Relaxed structures: Fm-3m KCl(100) on Fm-3m BaTe(100)

5 cells of KCl(100) on 4 of BaTe(100), with [031] along [011]; the film is strained by +0.6% and +0.6% in the plane and +0.1% along its normal. The learned potential PET-MAD placed the film on the substrate, for up to three pairs of terminations. DFT then relaxed up to 6 Å on each side of the interface, with the rest of the substrate held and the rest of the film rigid, and the same atoms of each slab alone.

The interface (24 Ba, 30 Cl, 30 K and 24 Te atoms), relaxed in r2SCAN+rVV10:
108
Lattice="9.9285 0 0 0 9.9285 0 0 0 50.4" pbc="T T F"
Te 0.005 0.005 6.963
Te 4.969 0.005 6.963
Ba 2.488 2.485 7.042
Ba 7.453 2.485 7.042
Te 0.005 4.969 6.963
Te 4.969 4.969 6.963
Ba 2.488 7.449 7.042
Ba 7.453 7.449 7.042
Ba 0.006 0.006 10.443
Ba 4.971 0.006 10.443
Ba 0.006 4.97 10.443
Ba 4.971 4.97 10.443
Te 2.486 2.489 10.464
Te 7.45 2.489 10.464
Te 2.486 7.453 10.464
Te 7.45 7.453 10.464
Te 0 0 13.965
Te 4.964 0 13.965
Ba 2.482 2.482 13.965
Ba 7.446 2.482 13.965
Te 0 4.964 13.965
Te 4.964 4.964 13.965
Ba 2.482 7.446 13.965
Ba 7.446 7.446 13.965
Ba 0 0 17.476
Ba 4.964 0 17.476
Te 2.482 2.482 17.476
Te 7.446 2.482 17.476
Ba 0 4.964 17.476
Ba 4.964 4.964 17.476
Te 2.482 7.446 17.476
Te 7.446 7.446 17.476
Ba 2.482 2.479 20.934
Ba 7.442 2.472 20.997
Te 4.964 4.962 20.993
Te 9.919 4.952 20.995
Ba 2.479 7.433 21
Ba 7.447 7.444 21
Te 0.006 9.92 20.983
Te 4.96 9.922 20.978
Ba 4.974 0.066 24.431
Te 2.483 2.472 24.359
Ba 0.095 9.897 24.438
Te 7.429 2.455 24.538
Ba 9.887 4.854 24.461
Ba 4.887 4.979 24.46
Te 2.479 7.417 24.549
Te 7.453 7.477 24.509
Cl 5.189 0.991 27.71
Cl 9.688 3.724 27.679
Cl 3.822 5.06 27.694
Cl 1.095 9.561 27.718
K 8.055 0.148 27.815
K 2.453 2.35 27.792
K 4.41 7.981 27.831
K 6.706 4.081 27.875
K 0.522 6.62 27.878
Cl 7.383 7.107 28.231
Cl 8.351 0.367 30.924
K 5.364 1.242 30.919
K 9.452 3.345 30.876
K 3.505 5.226 30.896
Cl 4.353 8.22 30.944
K 1.396 9.316 30.907
Cl 2.448 2.306 30.956
Cl 6.453 4.179 30.977
Cl 0.545 6.316 30.964
K 7.404 7.236 31.099
K 8.404 0.306 34.069
Cl 5.425 1.299 34.069
K 2.447 2.292 34.069
Cl 9.397 3.284 34.069
K 6.418 4.277 34.069
Cl 3.44 5.27 34.069
K 0.461 6.263 34.069
Cl 7.411 7.256 34.069
K 4.433 8.249 34.069
Cl 1.454 9.242 34.069
Cl 8.404 0.306 37.193
K 5.425 1.299 37.193
Cl 2.447 2.292 37.193
K 9.397 3.284 37.193
Cl 6.418 4.277 37.193
K 3.44 5.27 37.193
Cl 0.461 6.263 37.193
K 7.411 7.256 37.193
Cl 4.433 8.249 37.193
K 1.454 9.242 37.193
K 8.416 0.313 40.318
Cl 5.421 1.296 40.317
K 2.459 2.299 40.318
Cl 9.393 3.282 40.317
K 6.431 4.284 40.318
Cl 3.436 5.267 40.317
K 0.473 6.27 40.318
Cl 7.407 7.253 40.317
K 4.445 8.256 40.318
Cl 1.45 9.239 40.317
Cl 8.405 0.302 43.437
K 5.428 1.297 43.418
Cl 2.448 2.287 43.437
K 9.399 3.283 43.418
Cl 6.419 4.273 43.437
K 3.442 5.269 43.418
Cl 0.462 6.259 43.437
K 7.413 7.254 43.418
Cl 4.434 8.245 43.437
K 1.456 9.24 43.418

The strained slab of Fm-3m KCl(100) alone (30 Cl and 30 K atoms), relaxed in r2SCAN+rVV10:
60
Lattice="9.9285 0 0 0 9.9285 0 0 0 28.8" pbc="T T F"
K 8.407 0.288 6.629
Cl 5.434 1.285 6.604
K 2.455 2.283 6.622
Cl 9.408 3.263 6.598
K 6.439 4.259 6.634
Cl 3.449 5.255 6.601
K 0.476 6.261 6.63
Cl 7.421 7.24 6.6
K 4.447 8.229 6.632
Cl 1.467 9.23 6.602
Cl 8.41 0.294 9.717
K 5.43 1.288 9.715
Cl 2.452 2.283 9.709
K 9.405 3.278 9.708
Cl 6.423 4.27 9.716
K 3.451 5.261 9.713
Cl 0.464 6.253 9.714
K 7.418 7.248 9.72
Cl 4.44 8.239 9.718
K 1.459 9.234 9.711
K 8.406 0.3 12.834
Cl 5.428 1.293 12.834
K 2.449 2.286 12.834
Cl 9.399 3.279 12.834
K 6.42 4.272 12.834
Cl 3.442 5.265 12.834
K 0.463 6.258 12.834
Cl 7.413 7.25 12.834
K 4.435 8.243 12.834
Cl 1.456 9.236 12.834
Cl 8.406 0.3 15.958
K 5.428 1.293 15.958
Cl 2.449 2.286 15.958
K 9.399 3.279 15.958
Cl 6.42 4.272 15.958
K 3.442 5.265 15.958
Cl 0.463 6.258 15.958
K 7.413 7.25 15.958
Cl 4.435 8.243 15.958
K 1.456 9.236 15.958
K 8.419 0.308 19.084
Cl 5.424 1.291 19.083
K 2.462 2.293 19.084
Cl 9.395 3.276 19.083
K 6.433 4.279 19.084
Cl 3.438 5.262 19.083
K 0.476 6.265 19.084
Cl 7.409 7.248 19.083
K 4.447 8.25 19.084
Cl 1.452 9.233 19.083
Cl 8.407 0.296 22.202
K 5.43 1.292 22.184
Cl 2.45 2.282 22.202
K 9.401 3.277 22.184
Cl 6.422 4.268 22.202
K 3.444 5.263 22.184
Cl 0.465 6.253 22.202
K 7.416 7.249 22.184
Cl 4.436 8.239 22.202
K 1.459 9.235 22.184
